Relaxed surfaces of Bi2O3 (P21/c)

Miller indices refer to the conventional cell with roughly a = 5.9 Å, b = 8.2 Å, c = 7.5 Å, beta = 112.7°. A slab's termination, or an adsorbate's site, needn't be the most stable one. Unless it was free, the lattice is the bulk crystal's, which may come from another functional.

A (010) slab (8 Bi and 12 O atoms), relaxed in r2SCAN:
20
Lattice="5.832 0 0 -2.962 6.9431 0 0 0 21.9204" pbc="T T F"
O 2.311 4.895 7.352
Bi 0.478 5.926 7.381
O -0.519 4.365 8.382
Bi -0.478 1.948 8.484
O 1.506 0.024 8.634
Bi 3.364 4.965 9.149
O 1.3 6.93 9.073
O 3.456 2.588 9.234
Bi 2.424 0.965 10.282
O 0.51 2.112 10.3
Bi 0.943 4.436 11.638
O -0.971 5.584 11.62
O 1.975 6.06 12.687
Bi 4.845 1.494 12.771
O 2.781 3.459 12.847
O 0.025 3.495 13.286
Bi -1.959 5.419 13.437
O 0.962 0.893 13.539
Bi 1.959 2.455 14.54
O 3.792 1.423 14.568

A (010) slab with OH added as an adsorbate (8 Bi, 1 H and 13 O atoms, net moment 1 μB), relaxed in r2SCAN with the first 10 atoms held:
22
Lattice="5.832 0 0 2.87 6.9431 0 0 0 21.9204" pbc="T T F"
O 2.311 4.895 6.102
Bi 6.31 5.926 6.131
O 5.312 4.365 7.132
Bi 5.354 1.948 7.234
O 1.506 0.024 7.384
O 7.132 6.93 7.823
Bi 3.364 4.965 7.899
O 3.456 2.588 7.984
Bi 2.424 0.965 9.032
O 6.342 2.112 9.05
O 4.874 5.564 10.276
Bi 6.753 4.402 10.405
O 7.749 6.071 11.413
Bi 4.826 1.529 11.612
O 2.766 3.463 11.656
O 5.797 3.556 12.082
Bi 3.799 5.448 12.16
O 0.917 0.873 12.378
O 3.796 1.453 13.412
Bi 1.989 2.522 13.428
O 3.026 4.816 14.171
H 2.455 5.525 14.5

A (010) slab (8 Bi and 12 O atoms), relaxed in HSE06+D4 with the first 10 atoms held:
20
Lattice="5.832 0 0 2.87 6.9431 0 0 0 21.9204" pbc="T T F"
O 2.311 4.895 6.102
Bi 6.31 5.926 6.131
O 5.312 4.365 7.132
Bi 5.354 1.948 7.234
O 1.506 0.024 7.384
O 7.132 6.93 7.823
Bi 3.364 4.965 7.899
O 3.456 2.588 7.984
Bi 2.424 0.965 9.032
O 6.342 2.112 9.05
Bi 6.75 4.427 10.288
O 4.846 5.574 10.275
O 7.801 6.054 11.304
Bi 4.858 1.49 11.4
O 2.75 3.458 11.473
O 5.837 3.479 11.915
Bi 3.836 5.41 12.06
O 0.955 0.883 12.16
Bi 1.964 2.434 13.149
O 3.782 1.423 13.178

A (010) slab with OH added as an adsorbate (8 Bi, 1 H and 13 O atoms, net moment 1 μB), relaxed in HSE06+D4 with the first 10 atoms held:
22
Lattice="5.832 0 0 2.87 6.9431 0 0 0 21.9204" pbc="T T F"
O 2.311 4.895 6.102
Bi 6.31 5.926 6.131
O 5.312 4.365 7.132
Bi 5.354 1.948 7.234
O 1.506 0.024 7.384
O 7.132 6.93 7.823
Bi 3.364 4.965 7.899
O 3.456 2.588 7.984
Bi 2.424 0.965 9.032
O 6.342 2.112 9.05
O 4.881 5.569 10.204
Bi 6.747 4.397 10.305
O 7.757 6.06 11.294
Bi 4.852 1.516 11.473
O 2.758 3.469 11.527
O 5.805 3.524 11.947
Bi 3.774 5.431 12.038
O 0.921 0.853 12.243
O 3.79 1.437 13.244
Bi 1.992 2.481 13.266
O 3.053 4.862 14.041
H 2.5 5.586 14.362
